Relaxed structures: Fm-3m Co2FeAl(100) on P-6m2 WC(10-10)

1 cell of Co2FeAl(100) on 2 of WC(10-10), with [01-1] along [1-213]; the film is strained by +2.9% and +0.4% in the plane and −1.8% along its normal. The learned potential PET-MAD placed the film on the substrate, for up to three pairs of terminations. DFT then relaxed up to 6 Å on each side of the interface, with the rest of the substrate held and the rest of the film rigid, and the same atoms of each slab alone.

The interface (5 Al, 10 C, 10 Co, 5 Fe and 10 W atoms), relaxed in r2SCAN+rVV10:
40
Lattice="2.8329 2.9049 0 -2.8329 2.9049 0 0 0 38.4" pbc="T T F"
W -0.002 2.905 6.777
W 2.83 2.905 6.777
C 1.413 1.452 7.503
C 1.413 4.357 7.503
W -0.001 1.452 9.207
W -0.002 4.357 9.207
C -1.421 2.905 10.064
C 1.411 2.905 10.064
W 0 0 11.738
W 0 2.905 11.738
C -1.416 1.453 12.576
C 1.416 1.453 12.576
W 0 1.452 14.247
W 0 4.357 14.25
C -1.416 2.905 15.087
C 1.416 2.905 15.087
W 0 2.92 16.761
W 0 5.794 16.761
C -1.393 4.357 17.56
C 1.392 4.357 17.561
Al 0 1.452 19.136
Fe 0 4.357 19.194
Co -1.416 2.904 20.562
Co 1.416 2.904 20.562
Fe 0 1.451 21.972
Al 0 4.356 21.977
Co -1.417 2.904 23.363
Co 1.416 2.904 23.363
Al 0 1.451 24.757
Fe 0 4.356 24.757
Co -1.417 2.904 26.142
Co 1.416 2.904 26.142
Fe 0 1.451 27.527
Al 0 4.356 27.527
Co -1.417 2.904 28.912
Co 1.416 2.904 28.912
Al 0 1.451 30.297
Fe 0 4.356 30.297
Co -1.417 2.904 31.682
Co 1.416 2.904 31.682

The strained slab of Fm-3m Co2FeAl(100) alone (5 Al, 10 Co and 5 Fe atoms), relaxed in r2SCAN+rVV10:
20
Lattice="2.8329 2.9049 0 -2.8329 2.9049 0 0 0 25.6" pbc="T T F"
Al 0.001 1.451 6.52
Fe 0.001 4.356 6.612
Co -1.415 2.904 7.844
Co 1.417 2.903 7.844
Fe 0.001 1.451 9.338
Al 0.001 4.356 9.323
Co -1.415 2.904 10.69
Co 1.417 2.904 10.69
Al 0.001 1.451 12.108
Fe 0.001 4.356 12.108
Co -1.415 2.904 13.493
Co 1.418 2.904 13.493
Fe 0.001 1.451 14.878
Al 0.001 4.356 14.878
Co -1.415 2.904 16.263
Co 1.418 2.904 16.263
Al 0.001 1.451 17.648
Fe 0.001 4.356 17.648
Co -1.415 2.904 19.033
Co 1.418 2.904 19.033

The interface (5 Al, 10 C, 10 Co, 5 Fe and 10 W atoms), relaxed in r2SCAN+rVV10:
40
Lattice="2.8329 2.9049 0 -2.8329 2.9049 0 0 0 38.4" pbc="T T F"
W -0.002 2.905 6.844
W 2.83 2.905 6.844
C 1.413 1.452 7.57
C 1.413 4.357 7.57
W -0.001 1.452 9.275
W -0.002 4.357 9.275
C -1.421 2.905 10.131
C 1.411 2.905 10.131
W 0 0 11.805
W 0 2.905 11.805
C -1.416 1.453 12.644
C 1.416 1.453 12.644
W 0 1.452 14.319
W 0 4.357 14.319
C -1.416 2.905 15.166
C 1.417 2.905 15.167
W -2.832 2.905 16.84
W 0 2.905 16.84
C 1.417 1.455 17.658
C 1.417 4.354 17.658
Co 0.001 1.452 19.064
Co 0.001 4.357 19.064
Al -1.416 2.904 20.472
Fe 1.417 2.904 20.495
Co 0.001 1.452 21.839
Co 0.001 4.357 21.839
Fe -1.415 2.904 23.252
Al 1.417 2.904 23.252
Co 0.001 1.452 24.636
Co 0.001 4.356 24.636
Al -1.415 2.904 26.021
Fe 1.417 2.904 26.021
Co 0.001 1.452 27.406
Co 0.001 4.356 27.406
Fe -1.415 2.904 28.791
Al 1.417 2.904 28.791
Co 0.001 1.452 30.177
Co 0.001 4.356 30.177
Al -1.415 2.904 31.562
Fe 1.417 2.904 31.562

The strained slab of Fm-3m Co2FeAl(100) alone (5 Al, 10 Co and 5 Fe atoms), relaxed in r2SCAN+rVV10:
20
Lattice="2.8329 2.9049 0 -2.8329 2.9049 0 0 0 25.6" pbc="T T F"
Co 0.005 1.451 6.431
Co 0.005 4.356 6.431
Al -1.412 2.903 7.908
Fe 1.421 2.903 7.955
Co 0.005 1.451 9.313
Co 0.005 4.356 9.313
Fe -1.412 2.903 10.717
Al 1.421 2.903 10.724
Co 0.005 1.451 12.108
Co 0.005 4.356 12.108
Al -1.412 2.903 13.493
Fe 1.421 2.903 13.493
Co 0.005 1.451 14.878
Co 0.005 4.356 14.878
Fe -1.412 2.903 16.263
Al 1.421 2.903 16.263
Co 0.005 1.451 17.648
Co 0.005 4.356 17.648
Al -1.412 2.903 19.033
Fe 1.421 2.903 19.033
